Relaxed structures: Au10In3 with Sb on 3 of 6 In sites

The cell and atoms relaxed within their starting symmetry. The learned potential PET-MAD chose the sites of any additives.

The crystal (Au20In3Sb3), relaxed in r2SCAN:
{"group": "Pm", "cell": {"a": 10.865, "b": 4.643, "c": 10.901, "beta": 115.75}, "sites": [["Au", "1a", 0.061, 0, 0.1953], ["Au", "1a", 0.1484, 0, 0.9665], ["Au", "1a", 0.2013, 0, 0.7146], ["Au", "1a", 0.2783, 0, 0.4805], ["Au", "1a", 0.4274, 0, 0.0066], ["Au", "1a", 0.4982, 0, 0.765], ["Au", "1a", 0.5665, 0, 0.5419], ["Au", "1a", 0.6666, 0, 0.3285], ["Au", "1a", 0.853, 0, 0.9048], ["Au", "1a", 0.9848, 0, 0.4302], ["Au", "1b", 0.0136, 0.5, 0.6041], ["Au", "1b", 0.1861, 0.5, 0.1363], ["Au", "1b", 0.3205, 0.5, 0.6485], ["Au", "1b", 0.3964, 0.5, 0.4136], ["Au", "1b", 0.497, 0.5, 0.1914], ["Au", "1b", 0.5448, 0.5, 0.9446], ["Au", "1b", 0.6941, 0.5, 0.4941], ["Au", "1b", 0.8128, 0.5, 0.3055], ["Au", "1b", 0.8811, 0.5, 0.0764], ["Au", "1b", 0.9779, 0.5, 0.8558], ["In", "1a", 0.3668, 0, 0.2469], ["In", "1b", 0.1019, 0.5, 0.3673], ["In", "1b", 0.2559, 0.5, 0.886], ["Sb", "1a", 0.7219, 0, 0.0948], ["Sb", "1a", 0.876, 0, 0.6426], ["Sb", "1b", 0.6683, 0.5, 0.7583]]}
